Relaxed structures: Fm-3m CsF(110) on P3221 SiO2(01-11)

4 cells of CsF(110) on 3 of SiO2(01-11), with [1-12] along [1-213]; the film is strained by +0.3% and −0.4% in the plane and +0.2% along its normal. The learned potential PET-MAD placed the film on the substrate, for up to three pairs of terminations. DFT then relaxed up to 6 Å on each side of the interface, with the rest of the substrate held and the rest of the film rigid, and the same atoms of each slab alone.

The interface (36 Cs, 36 F, 108 O and 54 Si atoms), relaxed in r2SCAN+rVV10:
234
Lattice="-2.437 6.8404 0 -12.185 -6.8404 0 0 0 51.84" pbc="T T F"
O -13.514 -1.362 6.805
O -8.64 -1.362 6.805
O -3.766 -1.362 6.805
O -10.377 -3.368 7.604
O -7.94 3.472 7.604
O -3.065 3.472 7.604
Si -9.454 -2.025 7.92
Si -4.58 -2.025 7.92
Si -2.143 4.815 7.92
O -12.298 -5.225 8.07
O -9.861 1.616 8.07
O -4.987 1.616 8.07
Si -10.875 -4.575 8.49
Si -8.438 2.265 8.49
Si -3.564 2.265 8.49
O -12.319 0.99 8.618
O -7.445 0.99 8.618
O -2.571 0.99 8.618
O -10.539 -0.976 8.709
O -5.665 -0.976 8.709
O -3.228 5.864 8.709
Si -10.815 0.562 8.775
Si -5.941 0.562 8.775
Si -1.067 0.562 8.775
O -13.479 -2.534 9.277
O -8.605 -2.534 9.277
O -6.168 4.306 9.277
O -11.085 -4.132 10.05
O -8.648 2.708 10.05
O -3.774 2.708 10.05
O -10.47 0.84 10.721
O -5.596 0.84 10.721
O -0.722 0.84 10.721
Si -13.465 -2.137 10.809
Si -8.591 -2.137 10.809
Si -6.154 4.703 10.809
O -12.473 -0.868 11.092
O -7.599 -0.867 11.092
O -2.725 -0.868 11.092
Si -12.012 -4.604 11.243
Si -9.575 2.236 11.243
Si -4.701 2.236 11.243
O -10.006 -1.704 11.444
O -5.132 -1.704 11.444
O -2.695 5.136 11.444
O -13.042 -3.454 11.671
O -8.168 -3.454 11.671
Si -11.025 -0.511 11.663
Si -6.151 -0.511 11.663
Si -1.277 -0.511 11.663
O -5.731 3.386 11.671
O -11.078 -4.918 12.498
O -8.641 1.922 12.498
O -3.767 1.922 12.498
O -11.078 -0.194 13.239
O -6.204 -0.194 13.239
O -1.33 -0.194 13.239
Si -11.053 -4.657 14.094
Si -8.616 2.183 14.094
Si -3.742 2.183 14.094
O -12.947 -1.725 14.242
O -8.073 -1.725 14.242
O -3.199 -1.725 14.242
O -10.093 -3.396 14.414
O -7.656 3.445 14.414
O -2.782 3.444 14.414
Si -12.012 -0.438 14.529
Si -7.138 -0.438 14.529
Si -2.264 -0.438 14.529
O -12.53 -4.321 14.644
O -10.093 2.519 14.644
O -5.219 2.519 14.644
O -12.947 0.849 14.816
O -8.073 0.849 14.816
O -3.199 0.849 14.816
Si -13.49 -3.06 14.965
Si -8.616 -3.06 14.965
Si -6.179 3.78 14.965
O -11.078 -0.683 15.82
O -6.204 -0.683 15.82
O -1.33 -0.683 15.82
O -13.515 -2.799 16.56
O -8.641 -2.799 16.56
O -6.204 4.042 16.56
Si -11.053 -0.421 17.415
Si -6.179 -0.421 17.415
Si -1.305 -0.421 17.415
O -10.51 -4.33 17.564
O -8.073 2.51 17.564
O -3.199 2.51 17.564
O -10.093 0.84 17.736
O -5.219 0.84 17.736
O -0.345 0.84 17.736
Si -9.575 -3.043 17.851
Si -7.138 3.797 17.851
Si -2.264 3.797 17.851
O -12.53 -0.085 17.966
O -7.656 -0.085 17.966
O -2.782 -0.085 17.966
O -10.51 -1.756 18.138
O -5.636 -1.756 18.138
O -3.199 5.085 18.138
Si -11.053 -5.665 18.286
Si -8.616 1.176 18.286
Si -3.742 1.176 18.286
O -8.641 -3.287 19.141
O -6.204 3.553 19.141
O -1.33 3.553 19.141
O -11.078 -5.403 19.882
O -8.641 1.437 19.882
O -3.767 1.437 19.882
Si -13.456 -2.98 20.732
Si -8.619 -3.05 20.747
O -10.548 -0.114 20.666
O -5.782 -0.012 20.716
Si -6.157 3.914 20.712
O -0.737 -0.046 20.886
O -5.09 5.079 20.923
O -12.476 -1.763 20.971
O -7.656 -1.791 21.002
Si -9.625 1.131 21.128
Si -4.739 1.13 21.126
Si -11.904 -5.691 21.213
O -5.18 -2.567 21.227
O -10.1 -2.699 21.279
O -2.725 4.173 21.319
O -8.08 -4.398 21.444
Si -11.009 -1.38 21.561
Si -6.224 -1.35 21.568
O -5.633 2.539 21.636
O -12.881 -4.32 21.69
Si -3.693 5.456 21.652
O -3.791 0.709 22.323
O -10.867 -5.967 22.374
O -8.789 0.691 22.416
O -11.032 -0.967 23.093
O -6.179 -0.97 23.095
O -3.733 5.774 23.203
Si -6.031 2.831 23.556
Si -1.032 2.764 23.621
O -5.794 4.381 23.557
O -7.525 2.409 23.741
O -12.878 -2.563 23.781
O -2.556 2.396 23.777
Si -3.607 1.162 23.886
Si -10.767 -5.683 23.989
Si -8.518 1.123 23.963
O -7.966 -2.58 24.105
O -9.804 -4.436 24.207
O -12.294 -5.173 24.307
O -5.032 1.825 24.269
Si -11.812 -1.439 24.487
Si -4.752 5.353 24.479
Si -6.874 -1.396 24.561
O -3.121 -0.065 24.743
O -9.816 1.691 24.704
O -12.824 -0.16 24.779
O -7.841 -0.048 24.795
Si -8.421 -3.912 24.863
O -10.925 -1.954 25.625
O -5.902 -1.802 25.672
O -4.175 4.645 25.702
F -8.622 -3.738 26.42
Cs -6.421 3.366 27.8
Cs -8.421 -0.674 27.902
Cs -11.611 -3.441 28.047
Cs -1.581 -0.243 28.03
F -3.949 1.508 28.152
F -13.71 -1.733 28.379
F -6.302 -2.158 28.738
F -7.77 1.355 29.91
F -10.079 -1.975 29.987
F -12.448 -5.33 30.101
Cs -2.841 3.2 30.099
F -5.221 4.92 30.074
Cs -5.15 -0.091 30.158
Cs -7.662 -3.795 30.316
Cs -12.516 -0.195 30.292
F -13.727 -1.893 32.247
Cs -8.821 -0.267 32.229
Cs -1.587 -0.218 32.242
Cs -6.468 3.212 32.157
Cs -11.346 -3.63 32.287
F -6.474 -1.987 32.286
F -3.999 1.535 32.347
F -11.326 1.448 32.374
F -12.541 -5.355 34.372
Cs -7.667 -3.645 34.372
F -10.104 -1.935 34.372
Cs -12.541 -0.225 34.372
Cs -5.23 -0.224 34.372
F -7.667 1.486 34.372
Cs -2.793 3.196 34.372
F -5.23 4.906 34.372
Cs -11.323 -3.645 36.48
F -13.76 -1.935 36.48
F -6.449 -1.935 36.48
Cs -8.886 -0.225 36.48
Cs -1.575 -0.224 36.48
F -11.323 1.486 36.48
F -4.012 1.486 36.48
Cs -6.449 3.196 36.48
F -12.541 -5.355 38.589
Cs -7.667 -3.645 38.589
F -10.104 -1.935 38.589
Cs -12.541 -0.225 38.589
Cs -5.23 -0.224 38.589
F -7.667 1.486 38.589
Cs -2.793 3.196 38.589
F -5.23 4.906 38.589
Cs -11.336 -3.646 40.728
F -13.764 -1.926 40.671
F -6.453 -1.926 40.671
Cs -8.899 -0.226 40.728
Cs -1.588 -0.226 40.728
F -11.327 1.494 40.671
F -4.016 1.494 40.671
Cs -6.462 3.194 40.728
Cs -7.657 -3.636 42.823
Cs -12.531 -0.216 42.823
Cs -5.22 -0.216 42.823
Cs -2.783 3.204 42.823
F -12.548 -5.358 42.974
F -10.111 -1.938 42.974
F -7.674 1.482 42.974
F -5.237 4.902 42.974
F -13.748 -1.924 44.744
F -6.437 -1.924 44.744
F -11.311 1.496 44.744
F -4 1.496 44.744
Cs -11.323 -3.649 44.944
Cs -8.886 -0.229 44.944
Cs -1.575 -0.229 44.944
Cs -6.449 3.191 44.944

The strained slab of Fm-3m CsF(110) alone (36 Cs and 36 F atoms), relaxed in r2SCAN+rVV10:
72
Lattice="-2.437 6.8404 0 -12.185 -6.8404 0 0 0 30.24" pbc="T T F"
Cs -11.356 -3.583 6.708
Cs -8.92 -0.164 6.707
Cs -1.606 -0.163 6.707
Cs -6.482 3.257 6.709
F -13.788 -1.868 6.865
F -6.48 -1.869 6.865
F -11.352 1.551 6.864
F -4.04 1.552 6.864
F -12.574 -5.293 8.659
F -10.137 -1.872 8.659
F -7.701 1.547 8.658
F -5.263 4.968 8.657
Cs -7.699 -3.58 8.792
Cs -12.57 -0.158 8.793
Cs -5.26 -0.159 8.791
Cs -2.823 3.262 8.792
Cs -11.357 -3.582 10.904
Cs -8.916 -0.16 10.9
Cs -1.61 -0.162 10.899
Cs -6.482 3.259 10.902
F -13.793 -1.868 10.959
F -6.48 -1.869 10.958
F -11.355 1.552 10.959
F -4.045 1.552 10.958
F -12.573 -5.291 13.027
Cs -7.699 -3.581 13.027
F -10.136 -1.871 13.027
Cs -12.573 -0.161 13.027
Cs -5.262 -0.161 13.027
F -7.699 1.549 13.027
Cs -2.825 3.259 13.027
F -5.262 4.969 13.027
Cs -11.355 -3.581 15.135
F -13.792 -1.871 15.135
F -6.481 -1.871 15.135
Cs -8.918 -0.161 15.135
Cs -1.607 -0.161 15.135
F -11.355 1.549 15.135
F -4.044 1.549 15.135
Cs -6.481 3.259 15.135
F -12.573 -5.291 17.244
Cs -7.699 -3.581 17.244
F -10.136 -1.871 17.244
Cs -12.573 -0.161 17.244
Cs -5.262 -0.161 17.244
F -7.699 1.549 17.244
Cs -2.825 3.259 17.244
F -5.262 4.969 17.244
F -13.796 -1.863 19.325
F -6.485 -1.863 19.325
F -11.359 1.557 19.325
F -4.048 1.557 19.325
Cs -11.368 -3.583 19.383
Cs -8.931 -0.163 19.383
Cs -1.621 -0.163 19.383
Cs -6.495 3.257 19.383
Cs -7.69 -3.573 21.478
Cs -12.563 -0.152 21.478
Cs -5.253 -0.152 21.478
Cs -2.816 3.268 21.478
F -12.58 -5.295 21.629
F -10.143 -1.875 21.629
F -7.706 1.545 21.629
F -5.269 4.966 21.629
F -13.781 -1.861 23.399
F -6.47 -1.861 23.399
F -11.344 1.56 23.399
F -4.033 1.56 23.399
Cs -11.356 -3.586 23.599
Cs -8.919 -0.166 23.599
Cs -1.608 -0.165 23.599
Cs -6.482 3.255 23.599
